Relaxed structures from a DFT study of these cases:
- MoCl5 adsorbed on a full inhibitor layer of aniline (bound by aniline → C6H6N* + H*; 2.7 per nm²) on bare NiSi(010), in the setting Pnma, whose b is the shortest axis
- the reaction MoCl5 → MoCl4* + Cl* at a full inhibitor layer of aniline (bound by aniline → C6H6N* + H*; 2.7 per nm²) on bare NiSi(010), in the setting Pnma, whose b is the shortest axis
- MoCl5 adsorbed on a full inhibitor layer of aniline (bound by aniline → C6H6N* + H*; 2.7 per nm²), less one molecule per cell, on bare NiSi(010), in the setting Pnma, whose b is the shortest axis
- the reaction MoCl5 → MoCl4* + Cl* at a full inhibitor layer of aniline (bound by aniline → C6H6N* + H*; 2.7 per nm²), less one molecule per cell, on bare NiSi(010), in the setting Pnma, whose b is the shortest axis

They can include metastable forms and reference structures, such as a clean host or a free molecule. Learned potentials proposed many of the starting structures, and made any amorphous part.

A slab (C18Cl5H21MoN3Ni40Si40, net moment 2.5 μB), relaxed in r2SCAN+rVV10 with the first 32 atoms held:
128
Lattice="10.1792 0 0 0 11.0949 0 0 0 25" pbc="T T F"
Si 4.181 0.468 6
Si 9.271 0.468 6
Si 1.636 2.305 6
Si 6.726 2.305 6
Ni 5.048 3.819 6
Ni 10.138 3.819 6
Ni 2.503 4.502 6
Ni 7.593 4.502 6
Si 4.181 6.016 6
Si 9.271 6.016 6
Si 1.636 7.853 6
Si 6.726 7.853 6
Ni 5.048 9.367 6
Ni 10.138 9.367 6
Ni 2.503 10.049 6
Ni 7.593 10.049 6
Ni 2.586 1.045 7.674
Ni 7.676 1.045 7.674
Ni 0.041 1.728 7.674
Ni 5.131 1.728 7.674
Si 3.453 3.242 7.674
Si 8.543 3.242 7.674
Si 0.908 5.079 7.674
Si 5.998 5.079 7.674
Ni 2.586 6.593 7.674
Ni 7.676 6.593 7.674
Ni 0.041 7.276 7.674
Ni 5.131 7.276 7.674
Si 3.453 8.79 7.674
Si 8.543 8.79 7.674
Si 0.908 10.626 7.674
Si 5.998 10.626 7.674
Si 4.18 0.424 9.316
Si 9.237 0.437 9.313
Si 6.753 2.321 9.323
Si 1.62 2.357 9.295
Ni 5.058 3.833 9.336
Ni 10.104 3.83 9.339
Si 4.204 6.014 9.345
Si 1.643 7.862 9.327
Ni 5.057 9.323 9.299
Ni 10.12 9.343 9.321
Ni 2.497 4.523 9.358
Ni 7.571 4.52 9.372
Si 9.24 6.038 9.358
Si 6.756 7.8 9.388
Ni 2.482 10.04 9.382
Ni 7.576 10.016 9.368
Ni 2.533 1.082 10.913
Ni 0.016 1.701 10.948
Ni 5.17 1.737 10.926
Ni 7.661 1.057 11.047
Si 3.501 3.212 10.984
Si 8.506 3.194 11.004
Si 0.863 5.123 11.008
Ni 2.6 6.608 10.981
Ni 0.085 7.276 11.02
Ni 5.168 7.259 11.045
Si 8.576 8.746 11.04
Si 3.537 8.767 11.024
Si 0.81 10.633 11.01
Si 5.972 10.612 10.987
Si 6.011 5.086 11.111
Ni 7.722 6.612 11.188
Ni 2.475 10.149 12.342
Si 4.156 0.465 12.419
Ni 2.438 4.45 12.414
Si 1.608 2.362 12.534
Ni 10.062 3.778 12.503
Ni 7.522 10.02 12.452
Si 9.252 0.394 12.59
Ni 4.977 3.804 12.627
Ni 7.593 4.433 12.572
Si 4.115 5.931 12.6
Si 1.724 8.04 12.574
Ni 10.063 9.37 12.633
Si 6.648 2.267 12.705
Si 9.422 5.97 12.737
Si 6.637 7.918 12.741
Ni 4.987 9.494 12.683
H 2.266 7.578 13.882
H 9.476 0.919 13.958
H 4.151 6.421 14.008
H 1.213 4.575 14.387
C 0.098 6.42 14.417
H 8.491 8.517 14.439
C 6.352 1.588 14.464
N 9.481 8.737 14.546
H 7.618 10.937 14.5
N 4.824 3.491 14.642
H 7.761 5.647 14.641
C 6.444 7.352 14.554
N 4.706 9.078 14.642
Cl 1.902 1.687 14.684
Cl 9.081 3.35 14.663
H 3.718 8.832 14.729
H 3.841 3.511 14.91
C 1.05 5.511 14.92
H 5.244 4.337 15.034
C 6.903 0.449 15.06
C 0.021 7.64 15.11
H 4.826 9.97 15.126
C 5.445 2.32 15.235
C 7.046 6.257 15.185
H 9.548 9.552 15.158
C 5.494 8.055 15.304
C 1.831 5.758 16.037
C 6.568 0.055 16.349
C 0.758 7.879 16.269
H 2.55 5.02 16.371
C 5.092 1.941 16.524
Mo 0.096 2.338 16.502
C 6.757 5.9 16.496
C 5.211 7.732 16.625
C 1.657 6.94 16.743
H 0.645 8.827 16.778
H 7.028 10.269 16.781
Cl 10.021 0.08 16.89
H 7.252 5.042 16.94
C 5.656 0.804 17.085
H 4.367 2.524 17.079
C 5.846 6.655 17.229
H 4.472 8.314 17.166
H 2.218 7.132 17.649
Cl 1.861 2.759 17.933
Cl 8.624 3.03 17.96
H 5.394 0.515 18.096
H 5.625 6.398 18.258

A slab (C18Cl5H21MoN3Ni40Si40, net moment 2.8 μB), relaxed in r2SCAN+rVV10 with the first 32 atoms held:
128
Lattice="10.1792 0 0 0 11.0949 0 0 0 25" pbc="T T F"
Si 4.181 0.468 6
Si 9.271 0.468 6
Si 1.636 2.305 6
Si 6.726 2.305 6
Ni 5.048 3.819 6
Ni 10.138 3.819 6
Ni 2.503 4.502 6
Ni 7.593 4.502 6
Si 4.181 6.016 6
Si 9.271 6.016 6
Si 1.636 7.853 6
Si 6.726 7.853 6
Ni 5.048 9.367 6
Ni 10.138 9.367 6
Ni 2.503 10.049 6
Ni 7.593 10.049 6
Ni 2.586 1.045 7.674
Ni 7.676 1.045 7.674
Ni 0.041 1.728 7.674
Ni 5.131 1.728 7.674
Si 3.453 3.242 7.674
Si 8.543 3.242 7.674
Si 0.908 5.079 7.674
Si 5.998 5.079 7.674
Ni 2.586 6.593 7.674
Ni 7.676 6.593 7.674
Ni 0.041 7.276 7.674
Ni 5.131 7.276 7.674
Si 3.453 8.79 7.674
Si 8.543 8.79 7.674
Si 0.908 10.626 7.674
Si 5.998 10.626 7.674
Si 4.177 0.42 9.313
Si 9.239 0.435 9.31
Si 6.757 2.324 9.321
Si 1.621 2.357 9.294
Ni 5.059 3.833 9.337
Ni 10.104 3.831 9.339
Si 4.204 6.014 9.346
Si 1.642 7.861 9.328
Ni 5.057 9.322 9.299
Ni 10.12 9.343 9.32
Ni 2.496 4.522 9.362
Ni 7.572 4.521 9.366
Si 9.241 6.039 9.36
Si 6.756 7.8 9.388
Ni 2.481 10.039 9.382
Ni 7.577 10.017 9.364
Ni 2.53 1.082 10.915
Ni 0.018 1.704 10.942
Ni 5.17 1.736 10.913
Ni 7.667 1.058 11.041
Si 3.501 3.208 10.985
Si 8.506 3.2 11.006
Si 0.854 5.124 11.015
Ni 2.598 6.609 10.98
Ni 0.082 7.275 11.024
Ni 5.171 7.26 11.045
Si 8.574 8.748 11.038
Si 3.532 8.76 11.024
Si 0.811 10.633 11.01
Si 5.978 10.612 10.984
Si 6.019 5.088 11.11
Ni 7.724 6.614 11.189
Ni 2.475 10.142 12.341
Si 4.158 0.459 12.405
Ni 2.443 4.459 12.399
Si 1.609 2.378 12.534
Ni 10.057 3.784 12.518
Ni 7.524 10.021 12.452
Si 9.258 0.394 12.586
Ni 4.982 3.806 12.622
Ni 7.586 4.431 12.577
Si 4.117 5.933 12.599
Si 1.719 8.033 12.58
Ni 10.061 9.367 12.628
Si 6.643 2.259 12.691
Si 6.641 7.916 12.745
Ni 4.988 9.49 12.674
Si 9.415 5.978 12.751
H 2.237 7.563 13.895
H 9.498 0.905 13.953
H 4.14 6.42 14.008
C 6.351 1.579 14.443
H 1.154 4.582 14.447
H 8.477 8.569 14.438
C 0.05 6.431 14.452
N 9.472 8.765 14.547
H 7.574 10.898 14.453
Cl 9.046 3.288 14.635
N 4.856 3.508 14.639
C 6.436 7.349 14.556
N 4.717 9.096 14.639
Cl 1.967 1.717 14.656
H 7.748 5.637 14.655
H 3.721 8.91 14.763
H 3.873 3.51 14.911
C 6.894 0.435 15.032
H 5.26 4.362 15.033
C 0.97 5.508 14.99
C 10.155 7.657 15.134
H 9.557 9.59 15.145
H 4.904 9.99 15.099
C 5.496 2.349 15.237
C 7.019 6.242 15.185
C 5.473 8.046 15.296
C 1.711 5.745 16.138
C 6.609 0.073 16.341
C 0.676 7.892 16.318
Mo 0.301 2.569 16.51
H 2.417 5.004 16.497
C 6.688 5.861 16.48
C 5.219 2.019 16.556
C 5.146 7.697 16.6
Cl 9.942 0.325 16.77
C 1.531 6.935 16.834
H 0.561 8.85 16.814
H 7.057 10.278 16.767
H 7.173 4.997 16.923
C 5.775 0.876 17.112
H 4.548 2.639 17.137
H 4.392 8.271 17.13
C 5.755 6.602 17.199
H 2.061 7.12 17.76
Cl 2.124 2.645 17.971
Cl 9 3.501 18.02
H 5.561 0.62 18.143
H 5.498 6.322 18.214

A slab (C18Cl5H21MoN3Ni40Si40, net moment 1.7 μB), relaxed in r2SCAN+rVV10 with the first 32 atoms held:
128
Lattice="10.1792 0 0 0 11.0949 0 0 0 25" pbc="T T F"
Si 4.181 0.468 6
Si 9.271 0.468 6
Si 1.636 2.305 6
Si 6.726 2.305 6
Ni 5.048 3.819 6
Ni 10.138 3.819 6
Ni 2.503 4.502 6
Ni 7.593 4.502 6
Si 4.181 6.016 6
Si 9.271 6.016 6
Si 1.636 7.853 6
Si 6.726 7.853 6
Ni 5.048 9.367 6
Ni 10.138 9.367 6
Ni 2.503 10.049 6
Ni 7.593 10.049 6
Ni 2.586 1.045 7.674
Ni 7.676 1.045 7.674
Ni 0.041 1.728 7.674
Ni 5.131 1.728 7.674
Si 3.453 3.242 7.674
Si 8.543 3.242 7.674
Si 0.908 5.079 7.674
Si 5.998 5.079 7.674
Ni 2.586 6.593 7.674
Ni 7.676 6.593 7.674
Ni 0.041 7.276 7.674
Ni 5.131 7.276 7.674
Si 3.453 8.79 7.674
Si 8.543 8.79 7.674
Si 0.908 10.626 7.674
Si 5.998 10.626 7.674
Si 9.231 0.443 9.308
Si 4.194 0.452 9.321
Si 6.736 2.328 9.33
Si 1.639 2.356 9.3
Ni 10.109 3.825 9.327
Si 4.199 5.994 9.33
Si 1.631 7.854 9.321
Ni 5.053 9.344 9.328
Ni 10.119 9.346 9.305
Ni 5.05 3.825 9.35
Ni 2.494 4.504 9.36
Ni 7.576 4.521 9.372
Si 9.252 6.021 9.352
Si 6.763 7.813 9.381
Ni 2.493 10.042 9.358
Ni 7.572 10.025 9.379
Ni 2.567 1.075 10.924
Ni 0.029 1.737 10.916
Ni 7.655 1.085 11.022
Ni 5.154 1.737 11.007
Si 3.491 3.218 11.036
Si 8.551 3.236 11.028
Ni 2.573 6.55 10.95
Ni 0.081 7.244 11.02
Ni 5.159 7.254 11.004
Si 3.481 8.725 10.993
Si 8.604 8.75 11.041
Si 0.823 10.645 10.965
Si 5.958 10.659 11.008
Si 0.85 5.028 11.066
Si 6.023 5.112 11.088
Ni 7.746 6.623 11.164
Ni 7.529 10.04 12.423
Ni 2.422 10.072 12.356
Si 4.108 0.425 12.529
Si 9.229 0.457 12.531
Ni 2.432 4.427 12.485
Ni 7.627 4.501 12.539
Si 1.7 7.944 12.526
Si 1.664 2.275 12.621
Ni 5.023 3.864 12.629
Si 4.095 5.945 12.58
Ni 4.977 9.42 12.574
Si 6.704 2.351 12.681
Ni 10.072 3.724 12.725
Si 6.627 7.898 12.701
Ni 10.052 9.424 12.662
Si 9.437 5.98 12.76
H 2.23 7.605 13.87
H 9.095 0.972 14.017
H 4.131 6.482 13.972
C 0.081 6.509 14.437
H 8.318 8.464 14.402
Cl 1.521 10.517 14.407
Cl 3.946 1.056 14.492
C 6.633 1.87 14.515
H 1.31 4.731 14.507
C 6.459 7.382 14.539
N 9.288 8.754 14.511
H 7.442 10.97 14.501
H 3.731 8.81 14.65
N 4.711 9.09 14.558
Mo 0.45 1.696 14.689
N 5.158 3.824 14.67
H 7.812 5.716 14.707
Cl 9.166 3.519 14.845
H 4.19 3.697 14.985
H 5.442 4.753 14.987
C 1.083 5.684 14.975
H 4.766 10.011 15.001
C 7.002 0.668 15.114
C 10.076 7.73 15.106
H 9.295 9.582 15.111
C 7.119 6.363 15.234
C 5.946 2.786 15.321
C 5.531 8.134 15.27
Cl 2.03 2.767 16.145
C 1.834 6.029 16.089
C 0.589 8.057 16.269
H 2.597 5.348 16.44
C 6.762 0.409 16.457
C 6.916 6.135 16.59
C 5.32 7.929 16.627
Cl 9.907 0.495 16.66
C 5.777 2.584 16.682
H 0.387 9.009 16.747
C 1.566 7.21 16.761
H 7.049 10.549 16.882
H 7.458 5.336 17.084
H 4.589 8.539 17.149
C 6.193 1.389 17.257
H 5.228 3.315 17.267
C 6.024 6.934 17.297
H 2.113 7.476 17.659
H 6.033 1.211 18.313
H 5.864 6.776 18.356

A slab (C12Cl5H14MoN2Ni40Si40, net moment 1.3 μB), relaxed in r2SCAN+rVV10 with the first 32 atoms held:
114
Lattice="10.1792 0 0 0 11.0949 0 0 0 25" pbc="T T F"
Si 4.181 0.468 6
Si 9.271 0.468 6
Si 1.636 2.305 6
Si 6.726 2.305 6
Ni 5.048 3.819 6
Ni 10.138 3.819 6
Ni 2.503 4.502 6
Ni 7.593 4.502 6
Si 4.181 6.016 6
Si 9.271 6.016 6
Si 1.636 7.853 6
Si 6.726 7.853 6
Ni 5.048 9.367 6
Ni 10.138 9.367 6
Ni 2.503 10.049 6
Ni 7.593 10.049 6
Ni 2.586 1.045 7.674
Ni 7.676 1.045 7.674
Ni 0.041 1.728 7.674
Ni 5.131 1.728 7.674
Si 3.453 3.242 7.674
Si 8.543 3.242 7.674
Si 0.908 5.079 7.674
Si 5.998 5.079 7.674
Ni 2.586 6.593 7.674
Ni 7.676 6.593 7.674
Ni 0.041 7.276 7.674
Ni 5.131 7.276 7.674
Si 3.453 8.79 7.674
Si 8.543 8.79 7.674
Si 0.908 10.626 7.674
Si 5.998 10.626 7.674
Si 4.22 0.326 9.24
Si 6.727 2.409 9.239
Si 1.572 2.453 9.221
Si 9.27 0.369 9.26
Ni 2.509 4.582 9.334
Ni 5.074 9.273 9.32
Ni 10.098 9.298 9.331
Ni 5.051 3.882 9.36
Ni 10.08 3.902 9.386
Ni 7.561 4.57 9.367
Si 4.226 6.057 9.37
Si 9.223 6.115 9.418
Si 1.629 7.822 9.354
Si 6.775 7.752 9.449
Ni 2.476 9.979 9.359
Ni 7.569 9.959 9.375
Ni 2.542 1.042 10.589
Ni 7.651 1.019 10.739
Ni 5.148 1.701 10.797
Ni 0 1.665 10.905
Si 3.472 3.193 10.892
Si 0.782 10.633 10.942
Si 8.488 3.211 10.974
Si 0.925 5.187 11.038
Ni 2.641 6.637 11.043
Si 5.966 10.594 11.002
Ni 5.167 7.225 11.127
Ni 0.048 7.321 11.125
Si 3.568 8.829 11.077
Si 8.513 8.858 11.228
Si 6.112 5.001 11.279
Ni 7.709 6.643 11.354
Ni 0.019 3.665 12.317
Ni 2.429 10.307 12.328
Si 1.765 2.146 12.43
Si 6.696 2.157 12.431
Si 4.023 0.737 12.466
Ni 2.447 4.324 12.455
Ni 4.938 3.572 12.589
Si 1.714 8.142 12.573
Si 4.15 5.767 12.668
Ni 10.099 9.544 12.7
Ni 4.91 9.69 12.724
Ni 7.514 10.298 12.713
Si 9.341 0.656 12.769
Ni 7.725 4.208 12.84
Si 9.468 5.838 12.808
Si 6.537 8.072 12.819
H 2.264 7.587 13.842
H 4.305 6.304 14.049
C 0.133 6.353 14.462
H 8.638 8.512 14.464
H 3.475 8.731 14.549
H 0.937 4.362 14.602
N 9.628 8.728 14.56
N 4.396 9.177 14.601
Mo 7.638 1.879 14.662
C 6.357 7.716 14.692
Cl 5.207 2.623 14.829
Cl 7.096 10.644 14.921
Cl 10.019 1.171 14.963
C 0.952 5.362 15.032
H 8.066 6.488 15.022
Cl 8.114 4.135 15.074
C 0.156 7.61 15.1
H 4.262 10.056 15.097
H 9.664 9.515 15.206
C 5.296 8.335 15.36
C 7.22 6.965 15.481
C 1.773 5.594 16.125
C 0.938 7.838 16.23
H 2.405 4.799 16.503
C 1.756 6.84 16.738
C 5.102 8.2 16.725
H 0.911 8.818 16.698
C 7.052 6.819 16.852
Cl 7.42 1.755 17.053
H 4.273 8.717 17.197
H 7.756 6.219 17.416
C 5.982 7.436 17.481
H 2.366 7.03 17.612
H 5.838 7.338 18.55

A slab (C12Cl5H14MoN2Ni40Si40, net moment 1.2 μB), relaxed in r2SCAN+rVV10 with the first 32 atoms held:
114
Lattice="10.1792 0 0 0 11.0949 0 0 0 25" pbc="T T F"
Si 4.181 0.468 6
Si 9.271 0.468 6
Si 1.636 2.305 6
Si 6.726 2.305 6
Ni 5.048 3.819 6
Ni 10.138 3.819 6
Ni 2.503 4.502 6
Ni 7.593 4.502 6
Si 4.181 6.016 6
Si 9.271 6.016 6
Si 1.636 7.853 6
Si 6.726 7.853 6
Ni 5.048 9.367 6
Ni 10.138 9.367 6
Ni 2.503 10.049 6
Ni 7.593 10.049 6
Ni 2.586 1.045 7.674
Ni 7.676 1.045 7.674
Ni 0.041 1.728 7.674
Ni 5.131 1.728 7.674
Si 3.453 3.242 7.674
Si 8.543 3.242 7.674
Si 0.908 5.079 7.674
Si 5.998 5.079 7.674
Ni 2.586 6.593 7.674
Ni 7.676 6.593 7.674
Ni 0.041 7.276 7.674
Ni 5.131 7.276 7.674
Si 3.453 8.79 7.674
Si 8.543 8.79 7.674
Si 0.908 10.626 7.674
Si 5.998 10.626 7.674
Si 4.178 0.391 9.275
Si 9.241 0.409 9.294
Si 1.635 2.349 9.315
Si 6.757 2.336 9.295
Ni 5.054 3.835 9.318
Ni 2.497 4.53 9.333
Si 4.205 6.003 9.322
Si 1.621 7.864 9.329
Ni 5.063 9.327 9.324
Ni 10.114 3.843 9.381
Ni 7.572 4.525 9.372
Si 9.24 6.049 9.366
Si 6.776 7.815 9.385
Ni 10.1 9.345 9.356
Ni 2.477 10.031 9.359
Ni 7.565 10.016 9.362
Ni 5.155 1.724 10.825
Ni 2.63 1.058 10.915
Ni 10.175 1.688 10.898
Ni 7.654 1.038 11
Si 3.528 3.238 10.953
Si 8.476 3.178 10.996
Si 0.903 5.183 11.01
Ni 2.611 6.617 10.965
Ni 5.166 7.252 10.991
Si 3.517 8.785 11.025
Si 0.873 10.642 11.025
Si 5.974 10.611 11.04
Si 5.994 5.064 11.117
Ni 0.043 7.29 11.051
Si 8.499 8.787 11.13
Ni 7.697 6.614 11.171
Ni 10.098 3.776 12.348
Si 1.616 2.355 12.369
Ni 2.523 10.17 12.412
Ni 2.44 4.44 12.456
Ni 7.585 4.43 12.544
Si 4.129 5.953 12.548
Si 9.265 0.408 12.599
Si 4.281 0.564 12.635
Si 6.675 2.29 12.608
Si 1.695 8.036 12.556
Ni 4.963 9.441 12.637
Ni 10.084 9.393 12.633
Ni 4.963 3.78 12.705
Ni 7.493 10.059 12.662
Si 9.355 5.92 12.754
Si 6.607 7.869 12.755
H 4.15 6.43 13.949
H 2.093 7.471 13.879
Cl 9.862 1.223 14.484
C 10.016 6.332 14.505
H 3.645 8.435 14.48
H 8.555 8.64 14.465
N 9.567 8.751 14.542
N 4.55 8.91 14.526
C 6.408 7.327 14.569
Mo 5.391 1.773 14.663
Cl 3.96 3.685 14.761
H 0.287 4.241 14.757
H 7.721 5.63 14.769
Cl 6.904 10.859 14.827
H 4.376 9.778 15.045
C 10.129 7.58 15.142
H 9.708 9.563 15.141
C 0.395 5.236 15.184
C 7.062 6.32 15.281
C 5.447 8.062 15.275
Cl 7.141 2.966 15.66
Cl 3.708 0.57 15.842
C 0.648 7.727 16.336
C 1.094 5.371 16.375
C 6.878 6.149 16.647
C 5.25 7.909 16.638
H 1.528 4.497 16.845
H 0.731 8.713 16.783
C 1.237 6.629 16.946
H 4.502 8.515 17.139
H 7.415 5.363 17.161
C 5.997 6.97 17.337
H 1.788 6.755 17.87
H 5.862 6.854 18.405

A slab (C12Cl5H14MoN2Ni40Si40, net moment 2.7 μB), relaxed in r2SCAN+rVV10 with the first 32 atoms held:
114
Lattice="10.1792 0 0 0 11.0949 0 0 0 25" pbc="T T F"
Si 4.181 0.468 6
Si 9.271 0.468 6
Si 1.636 2.305 6
Si 6.726 2.305 6
Ni 5.048 3.819 6
Ni 10.138 3.819 6
Ni 2.503 4.502 6
Ni 7.593 4.502 6
Si 4.181 6.016 6
Si 9.271 6.016 6
Si 1.636 7.853 6
Si 6.726 7.853 6
Ni 5.048 9.367 6
Ni 10.138 9.367 6
Ni 2.503 10.049 6
Ni 7.593 10.049 6
Ni 2.586 1.045 7.674
Ni 7.676 1.045 7.674
Ni 0.041 1.728 7.674
Ni 5.131 1.728 7.674
Si 3.453 3.242 7.674
Si 8.543 3.242 7.674
Si 0.908 5.079 7.674
Si 5.998 5.079 7.674
Ni 2.586 6.593 7.674
Ni 7.676 6.593 7.674
Ni 0.041 7.276 7.674
Ni 5.131 7.276 7.674
Si 3.453 8.79 7.674
Si 8.543 8.79 7.674
Si 0.908 10.626 7.674
Si 5.998 10.626 7.674
Si 4.149 0.419 9.288
Si 9.29 0.424 9.319
Si 1.622 2.318 9.316
Si 6.708 2.356 9.306
Ni 2.485 4.526 9.314
Si 4.175 6.036 9.345
Si 1.646 7.847 9.341
Ni 5.025 9.34 9.32
Ni 10.145 9.336 9.327
Ni 10.148 3.831 9.357
Ni 5.015 3.859 9.39
Ni 7.596 4.535 9.364
Si 9.296 6.026 9.366
Si 6.738 7.831 9.364
Ni 2.477 10.025 9.356
Ni 7.587 10.024 9.361
Ni 7.669 1.027 10.919
Ni 5.059 1.735 10.896
Si 8.607 3.191 10.933
Ni 2.554 1.049 10.973
Ni 0.047 1.65 11.025
Si 3.319 3.236 11.024
Si 5.995 5.223 11.023
Ni 2.607 6.618 11.004
Ni 5.12 7.323 11.027
Si 8.613 8.713 11.001
Si 5.935 10.657 10.96
Si 1.017 5.058 11.112
Ni 7.745 6.618 11.103
Ni 0.107 7.223 11.072
Si 3.449 8.825 11.13
Si 0.915 10.574 11.052
Si 6.711 2.474 12.314
Ni 4.993 3.838 12.345
Ni 7.51 9.993 12.345
Ni 7.61 4.493 12.403
Si 4.165 0.444 12.513
Ni 10.083 3.781 12.475
Si 9.159 0.385 12.573
Si 4.107 5.926 12.625
Ni 10.062 9.379 12.617
Si 1.536 2.223 12.683
Si 1.659 7.938 12.654
Si 6.664 7.87 12.704
Ni 5.036 9.487 12.651
Ni 2.445 10.103 12.671
Ni 2.446 4.323 12.769
Si 9.356 5.948 12.774
H 4.141 6.564 13.956
H 1.937 7.374 14.004
H 7.298 5.298 14.413
H 8.479 8.938 14.399
Cl 4.622 1.481 14.522
C 6.411 7.262 14.487
N 9.493 8.851 14.505
Cl 8.641 0.965 14.57
C 9.656 6.382 14.608
N 5.111 9.318 14.692
H 5.736 10.086 14.934
Cl 2.009 10.642 14.945
Mo 2.259 2.019 15.018
H 9.711 4.269 15.027
C 6.701 5.997 15.001
Cl 2.733 4.383 15.107
H 4.198 9.568 15.077
H 9.788 9.648 15.067
C 9.761 7.637 15.226
C 5.578 8.076 15.265
C 9.804 5.268 15.448
C 6.208 5.562 16.222
C 5.085 7.667 16.496
H 6.437 4.561 16.568
C 10.066 7.765 16.577
Cl 0.728 2.059 16.755
C 10.061 5.384 16.806
C 5.402 6.403 16.978
H 10.156 8.759 17.004
H 4.422 8.321 17.054
H 10.173 4.489 17.402
C 0.038 6.64 17.371
H 4.998 6.07 17.926
H 0.261 6.747 18.426

A slab (C12Cl5H14MoN2Ni40Si40, net moment 1.9 μB), relaxed in r2SCAN+rVV10 with the first 32 atoms held:
114
Lattice="10.1792 0 0 0 11.0949 0 0 0 25" pbc="T T F"
Si 4.181 0.468 6
Si 9.271 0.468 6
Si 1.636 2.305 6
Si 6.726 2.305 6
Ni 5.048 3.819 6
Ni 10.138 3.819 6
Ni 2.503 4.502 6
Ni 7.593 4.502 6
Si 4.181 6.016 6
Si 9.271 6.016 6
Si 1.636 7.853 6
Si 6.726 7.853 6
Ni 5.048 9.367 6
Ni 10.138 9.367 6
Ni 2.503 10.049 6
Ni 7.593 10.049 6
Ni 2.586 1.045 7.674
Ni 7.676 1.045 7.674
Ni 0.041 1.728 7.674
Ni 5.131 1.728 7.674
Si 3.453 3.242 7.674
Si 8.543 3.242 7.674
Si 0.908 5.079 7.674
Si 5.998 5.079 7.674
Ni 2.586 6.593 7.674
Ni 7.676 6.593 7.674
Ni 0.041 7.276 7.674
Ni 5.131 7.276 7.674
Si 3.453 8.79 7.674
Si 8.543 8.79 7.674
Si 0.908 10.626 7.674
Si 5.998 10.626 7.674
Si 4.233 0.343 9.248
Si 1.577 2.459 9.218
Si 9.24 0.387 9.266
Si 6.755 2.381 9.271
Ni 5.06 3.859 9.346
Ni 2.509 4.574 9.343
Si 1.628 7.829 9.346
Ni 5.076 9.283 9.314
Ni 10.095 9.308 9.329
Ni 10.072 3.897 9.388
Ni 7.561 4.561 9.373
Si 4.234 6.037 9.362
Si 9.221 6.096 9.404
Si 6.767 7.749 9.447
Ni 2.487 9.984 9.355
Ni 7.565 9.974 9.382
Ni 2.548 1.042 10.579
Ni 5.169 1.713 10.83
Ni 7.676 1.042 10.885
Ni 10.173 1.7 10.869
Si 3.496 3.188 10.91
Si 0.807 10.649 10.92
Si 8.478 3.264 11.035
Si 0.917 5.188 11.045
Ni 2.65 6.624 11.015
Si 5.947 10.609 11.004
Ni 5.174 7.21 11.121
Ni 0.045 7.303 11.101
Si 3.589 8.819 11.068
Si 6.07 4.977 11.247
Si 8.503 8.781 11.182
Ni 7.686 6.605 11.335
Ni 2.436 10.28 12.313
Si 1.736 2.164 12.399
Ni 0.012 3.709 12.356
Ni 2.46 4.345 12.436
Si 3.991 0.746 12.46
Si 6.722 2.219 12.483
Si 1.709 8.109 12.519
Si 9.257 0.486 12.558
Ni 7.482 10.149 12.607
Ni 4.926 3.591 12.675
Si 4.15 5.799 12.658
Ni 10.111 9.503 12.658
Ni 4.891 9.673 12.734
Si 9.418 5.871 12.82
Ni 7.616 4.337 12.866
Si 6.554 8.023 12.86
H 2.208 7.523 13.794
H 4.316 6.313 14.05
H 3.515 8.359 14.379
C 0.072 6.391 14.484
H 8.699 8.67 14.523
N 4.273 9.03 14.54
Cl 9.369 1.552 14.553
N 9.708 8.812 14.558
Cl 6.658 10.968 14.601
H 0.717 4.349 14.675
C 6.378 7.824 14.771
Mo 6.942 2.348 14.898
Cl 4.646 3.062 15.013
H 3.849 9.822 15.016
C 0.811 5.355 15.08
C 0.188 7.658 15.096
Cl 7.666 4.524 15.155
H 9.843 9.608 15.177
H 8.211 6.839 15.25
C 5.276 8.435 15.382
C 7.339 7.324 15.646
C 1.664 5.552 16.157
C 1.006 7.855 16.205
H 2.238 4.721 16.55
C 1.764 6.815 16.724
H 1.058 8.844 16.651
C 5.142 8.534 16.758
C 7.241 7.431 17.028
Cl 7.095 1.63 17.142
H 4.273 9.037 17.17
H 2.416 6.988 17.572
H 8.036 7.034 17.649
C 6.133 8.039 17.594
H 6.042 8.141 18.668
